Relaxed structures: Y2NCl3

In Y2NCl3, one Cl atom in 12 (3-fold site) was replaced by O, S or Br. All runs used one cell of 24 atoms, in which the atoms and the lattice relaxed.

Y2NCl3 (Pbcn), relaxed in r2SCAN+D3(BJ)-ATM:
{"group": "Pbcn", "cell": {"a": 12.782, "b": 6.659, "c": 6.096}, "sites": [["Cl", "4c", 0, 0.494, 0.25], ["Cl", "8d", 0.2233, 0.1353, 0.3871], ["N", "4c", 0, 0.0127, 0.75], ["Y", "8d", 0.0915, 0.1715, 0.0083]]}

O substituting for Cl (3-fold site) in Y2NCl3 (Pbcn), 1 in 12, spin-polarized, relaxed in HSE06:
24
Lattice="0.1243 0.147 -6.1577 0.2581 -6.6429 0.1645 -12.5166 0.4905 0.2643" pbc="T T T"
Y -7.102 -3.871 -5.83
Y -4.473 -1.76 -5.331
Cl -8.858 -1.939 -5.127
Cl -9.377 -5.274 -5.033
N -0.033 -0.193 -4.711
Cl -6.184 0.261 -4.622
Cl -12.183 -2.951 -4.341
N -5.977 -2.953 -4.193
Cl -2.648 -5.734 -3.772
O -3.203 -2.351 -3.708
Y -1.271 -1.313 -3.167
Y -7.217 -1.676 -2.864
Y -11.168 -5.17 -2.746
Y -4.499 -3.781 -2.748
Cl -9.647 -0.455 -2.111
Cl -8.856 -3.701 -1.992
Cl 0.006 -3.435 -1.571
N -0.056 -0.091 -1.61
Cl -6.057 -5.805 -1.396
N -5.967 -2.654 -1.146
Cl -3.105 -0.646 -1.03
Cl -3.117 -3.945 -0.38
Y -0.948 -5.666 0.125
Y -11.414 -0.809 0.129

O substituting for Cl (3-fold site) in Y2NCl3 (Pbcn), 1 in 12, spin-polarized, relaxed in PBEsol:
24
Lattice="0.137 0.1066 -6.0256 0.2601 -6.5473 0.1193 -12.47 0.4916 0.2884" pbc="T T T"
Y -7.047 -3.861 -5.748
Y -4.496 -1.714 -5.281
Cl -9.406 -5.188 -4.968
Cl -8.776 -1.89 -5.029
N -0.026 -0.238 -4.617
Cl -5.857 -6.205 -4.258
Cl -12.141 -2.911 -4.239
N -5.973 -2.886 -4.099
Cl -2.593 -5.687 -3.803
O -3.22 -2.372 -3.654
Y -1.323 -1.365 -3.111
Y -11.094 -5.096 -2.706
Y -4.549 -3.792 -2.663
Y -7.159 -1.645 -2.693
Cl -9.639 -0.48 -2.056
Cl -8.814 -3.682 -1.975
Cl 0.09 -3.467 -1.566
N -0.062 -0.157 -1.586
Cl -6.003 -5.852 -1.259
N -5.923 -2.675 -1.096
Cl -3.11 -0.549 -1.086
Cl -2.995 -3.76 -0.439
Y -0.959 -5.562 0.059
Y -11.329 -0.847 0.169

O substituting for Cl (3-fold site) in Y2NCl3 (Pbcn), 1 in 12, spin-polarized, relaxed in r2SCAN:
24
Lattice="0.1328 0.1566 -6.1651 0.2628 -6.6174 0.1755 -12.5223 0.4973 0.2813" pbc="T T T"
Y -7.09 -3.842 -5.817
Y -4.459 -1.718 -5.322
Cl -8.845 -1.892 -5.127
Cl -9.384 -5.214 -5.022
N -0.026 -0.183 -4.716
Cl -6.187 0.33 -4.605
Cl -12.17 -2.909 -4.318
N -5.974 -2.903 -4.18
Cl -2.655 -5.741 -3.786
O -3.191 -2.364 -3.708
Y -1.254 -1.325 -3.17
Y -7.213 -1.629 -2.832
Y -11.162 -5.125 -2.718
Y -4.511 -3.782 -2.745
Cl -9.657 -0.449 -2.106
Cl -8.837 -3.683 -1.984
Cl 0.005 -3.438 -1.564
N -0.052 -0.094 -1.611
Cl -6.044 -5.812 -1.358
N -5.966 -2.636 -1.129
Cl -3.107 -0.653 -1.053
Cl -3.12 -3.931 -0.368
Y -0.951 -5.643 0.131
Y -11.409 -0.805 0.154

O substituting for Cl (3-fold site) in Y2NCl3 (Pbcn), 1 in 12, spin-polarized, relaxed in r2SCAN+D3(BJ)-ATM:
24
Lattice="0.1374 0.1612 -6.1483 0.2672 -6.5807 0.1807 -12.4816 0.5045 0.2904" pbc="T T T"
Y -7.059 -3.807 -5.787
Y -4.432 -1.681 -5.295
Cl -8.809 -1.857 -5.107
Cl -9.35 -5.161 -4.997
N -0.024 -0.181 -4.704
Cl -6.174 0.37 -4.57
Cl -12.116 -2.877 -4.293
N -5.949 -2.86 -4.157
Cl -2.654 -5.727 -3.791
O -3.168 -2.364 -3.699
Y -1.241 -1.33 -3.161
Y -7.186 -1.599 -2.806
Y -11.118 -5.081 -2.695
Y -4.499 -3.767 -2.733
Cl -9.626 -0.441 -2.092
Cl -8.793 -3.66 -1.971
Cl 0.011 -3.429 -1.558
N -0.051 -0.098 -1.607
Cl -6.008 -5.788 -1.322
N -5.94 -2.611 -1.113
Cl -3.107 -0.645 -1.071
Cl -3.1 -3.898 -0.367
Y -0.949 -5.614 0.133
Y -11.368 -0.797 0.166

S substituting for Cl (3-fold site) in Y2NCl3 (Pbcn), 1 in 12, spin-polarized, relaxed in HSE06:
24
Lattice="0.0042 0.0082 -6.1135 -0.0023 -6.701 0.009 -12.87 -0.0045 0.0089" pbc="T T T"
Y -1.182 -5.574 -6.057
Y -5.253 -2.213 -6.03
Cl -9.973 -5.791 -5.381
Cl -9.328 -2.441 -5.395
N -6.46 -3.441 -4.571
Cl -0.039 -3.429 -4.581
N -12.858 -0.083 -4.587
Cl -6.398 -0.092 -4.549
Cl -2.904 -5.828 -3.763
S -3.486 -2.535 -3.79
Y -11.697 -5.549 -3.102
Y -7.616 -2.212 -3.1
Y -5.284 -4.495 -2.987
Y -1.139 -1.14 -3.006
Cl -9.329 -4.223 -2.333
Cl -9.982 -0.87 -2.348
N -12.858 -6.59 -1.512
Cl -6.469 -6.622 -1.483
Cl -12.83 -3.256 -1.512
N -6.438 -3.253 -1.519
Cl -2.898 -0.891 -0.774
Cl -3.564 -4.265 -0.653
Y -7.625 -4.468 -0.05
Y -11.677 -1.112 -0.057

S substituting for Cl (3-fold site) in Y2NCl3 (Pbcn), 1 in 12, spin-polarized, relaxed in PBEsol:
24
Lattice="0.0129 0.0035 -6.0606 0.008 -6.5882 0.004 -12.7436 0.0152 0.0273" pbc="T T T"
Y -1.154 -5.456 -6.022
Y -5.162 -2.136 -5.973
Cl -9.879 -5.681 -5.321
Cl -9.211 -2.389 -5.323
N 0.009 -0.068 -4.554
N -6.38 -3.338 -4.517
Cl -0.013 -3.324 -4.547
Cl -6.353 -0.004 -4.512
Cl -2.866 -5.735 -3.757
S -3.467 -2.505 -3.772
Y -11.564 -5.431 -3.052
Y -5.2 -4.416 -2.96
Y -7.53 -2.124 -3.046
Y -1.15 -1.148 -2.991
Cl -9.191 -4.156 -2.297
Cl -9.897 -0.862 -2.303
Cl -6.378 -6.553 -1.47
N -12.723 -6.485 -1.485
Cl -12.71 -3.246 -1.487
N -6.365 -3.199 -1.484
Cl -2.844 -0.872 -0.762
Cl -3.532 -4.198 -0.672
Y -7.543 -4.4 -0.02
Y -11.571 -1.109 -0.024

S substituting for Cl (3-fold site) in Y2NCl3 (Pbcn), 1 in 12, spin-polarized, relaxed in r2SCAN:
24
Lattice="0.0059 0.005 -6.1262 0.0021 -6.6865 0.0056 -12.8583 0.0038 0.0126" pbc="T T T"
Y -1.173 -5.551 -6.081
Y -5.239 -2.19 -6.043
Cl -9.969 -5.768 -5.403
Cl -9.309 -2.426 -5.413
N -6.45 -3.418 -4.577
Cl -0.025 -3.395 -4.595
N -12.848 -0.071 -4.592
Cl -6.403 -0.05 -4.562
Cl -2.895 -5.812 -3.77
S -3.488 -2.527 -3.793
Y -11.679 -5.525 -3.103
Y -7.606 -2.188 -3.098
Y -5.268 -4.485 -2.996
Y -1.142 -1.149 -3.017
Cl -9.981 -0.878 -2.358
Cl -9.302 -4.223 -2.345
N -12.842 -6.579 -1.515
Cl -6.457 -6.633 -1.49
Cl -12.825 -3.276 -1.514
N -6.427 -3.245 -1.518
Cl -2.888 -0.892 -0.766
Cl -3.565 -4.263 -0.65
Y -7.612 -4.464 -0.04
Y -11.671 -1.119 -0.046

S substituting for Cl (3-fold site) in Y2NCl3 (Pbcn), 1 in 12, spin-polarized, relaxed in r2SCAN+D3(BJ)-ATM:
24
Lattice="0.0043 0.0002 -6.1083 0.0022 -6.6572 0.0003 -12.8092 0.0042 0.0091" pbc="T T T"
Y -1.17 -5.524 -6.07
Y -5.219 -2.18 -6.033
Cl -9.93 -5.747 -5.396
Cl -9.274 -2.419 -5.404
N -6.427 -3.403 -4.569
Cl -0.028 -3.37 -4.583
N -12.8 -0.07 -4.581
Cl -6.374 -0.041 -4.555
Cl -2.881 -5.782 -3.761
S -3.48 -2.514 -3.784
Y -11.633 -5.498 -3.1
Y -7.579 -2.175 -3.092
Y -5.248 -4.472 -2.993
Y -1.141 -1.151 -3.009
Cl -9.946 -0.882 -2.355
Cl -9.265 -4.212 -2.346
N -12.793 -6.554 -1.518
Cl -6.437 -6.614 -1.497
Cl -12.773 -3.276 -1.515
N -6.403 -3.234 -1.518
Cl -2.875 -0.891 -0.761
Cl -3.555 -4.25 -0.652
Y -7.583 -4.451 -0.042
Y -11.627 -1.12 -0.046

Br substituting for Cl (3-fold site) in Y2NCl3 (Pbcn), 1 in 12, relaxed in HSE06:
24
Lattice="-0.0322 -0.0052 -6.1109 -0.0455 -6.7152 -0.0057 -12.9118 -0.0879 -0.0678" pbc="T T T"
Y -1.245 -5.571 -6.028
Cl -10.081 -5.891 -5.468
Cl -9.401 -2.542 -5.463
N -6.519 -3.532 -4.664
Cl -6.524 -0.14 -4.655
Cl -0.058 -3.424 -4.566
N -12.909 -0.154 -4.627
Cl -2.917 -5.806 -3.745
Br -3.653 -2.415 -3.722
Y -11.774 -5.632 -3.172
Y -7.678 -2.304 -3.187
Y -5.371 -4.603 -3.073
Y -1.146 -1.102 -2.956
Cl -9.393 -4.321 -2.416
Cl -10.022 -0.951 -2.407
N -12.939 -6.668 -1.575
Cl -6.509 -6.746 -1.6
N -6.517 -3.365 -1.605
Cl -12.893 -3.325 -1.574
Cl -3.625 -4.321 -0.724
Cl -2.859 -0.914 -0.669
Y -7.678 -4.571 -0.118
Y -5.323 -2.301 -0.05
Y -11.718 -1.185 -0.107

Br substituting for Cl (3-fold site) in Y2NCl3 (Pbcn), 1 in 12, relaxed in PBEsol:
24
Lattice="-0.0348 -0.0087 -6.0516 -0.0431 -6.6087 -0.0095 -12.8149 -0.0826 -0.0731" pbc="T T T"
Y -1.237 -5.46 -5.985
Cl -10.021 -5.794 -5.424
Cl -9.313 -2.494 -5.418
N -6.468 -3.463 -4.627
N -12.814 -0.129 -4.589
Cl -6.461 -0.098 -4.623
Cl -0.052 -3.311 -4.523
Cl -2.865 -5.688 -3.701
Br -3.657 -2.349 -3.672
Y -7.623 -2.247 -3.157
Y -11.678 -5.521 -3.142
Y -5.326 -4.553 -3.057
Y -1.144 -1.105 -2.937
Cl -9.307 -4.259 -2.401
Cl -9.968 -0.947 -2.391
N -12.84 -6.579 -1.569
Cl -12.808 -3.33 -1.565
N -6.468 -3.327 -1.598
Cl -6.437 -0.074 -1.592
Cl -3.62 -4.273 -0.716
Cl -2.817 -0.913 -0.651
Y -7.625 -4.516 -0.117
Y -5.274 -2.246 -0.068
Y -11.629 -1.189 -0.101

Br substituting for Cl (3-fold site) in Y2NCl3 (Pbcn), 1 in 12, relaxed in r2SCAN:
24
Lattice="-0.0345 -0.0059 -6.1224 -0.0433 -6.7042 -0.0064 -12.9039 -0.0836 -0.0727" pbc="T T T"
Y -1.243 -5.548 -6.046
Cl -10.084 -5.869 -5.496
Cl -9.386 -2.523 -5.491
N -6.515 -3.519 -4.677
Cl -6.515 -0.116 -4.67
Cl -0.047 -3.385 -4.574
N -12.903 -0.141 -4.64
Cl -2.9 -5.779 -3.738
Br -3.663 -2.396 -3.714
Y -11.764 -5.61 -3.178
Y -7.673 -2.288 -3.193
Y -5.367 -4.605 -3.087
Y -1.148 -1.11 -2.967
Cl -9.379 -4.322 -2.438
Cl -10.028 -0.96 -2.428
N -12.93 -6.662 -1.583
Cl -12.897 -3.35 -1.58
N -6.512 -3.362 -1.612
Cl -6.468 -0.05 -1.604
Cl -3.633 -4.328 -0.711
Cl -2.849 -0.922 -0.655
Y -7.673 -4.57 -0.118
Y -5.315 -2.287 -0.059
Y -11.713 -1.194 -0.105

Br substituting for Cl (3-fold site) in Y2NCl3 (Pbcn), 1 in 12, relaxed in r2SCAN+D3(BJ)-ATM:
24
Lattice="-0.0351 -0.0064 -6.1037 -0.0428 -6.6759 -0.0071 -12.8551 -0.0826 -0.0741" pbc="T T T"
Y -1.239 -5.519 -6.03
Cl -10.048 -5.841 -5.484
Cl -9.348 -2.508 -5.478
N -6.49 -3.501 -4.665
Cl -6.487 -0.104 -4.66
Cl -0.047 -3.361 -4.56
N -12.854 -0.138 -4.628
Cl -2.885 -5.747 -3.722
Br -3.655 -2.378 -3.697
Y -11.718 -5.581 -3.169
Y -7.644 -2.272 -3.184
Y -5.346 -4.592 -3.081
Y -1.145 -1.11 -2.959
Cl -9.342 -4.307 -2.435
Cl -9.993 -0.961 -2.425
N -12.881 -6.636 -1.58
N -6.487 -3.351 -1.609
Cl -12.851 -3.346 -1.576
Cl -6.449 -0.062 -1.603
Cl -3.622 -4.317 -0.706
Cl -2.837 -0.923 -0.647
Y -7.645 -4.556 -0.118
Y -5.292 -2.272 -0.063
Y -11.669 -1.194 -0.105
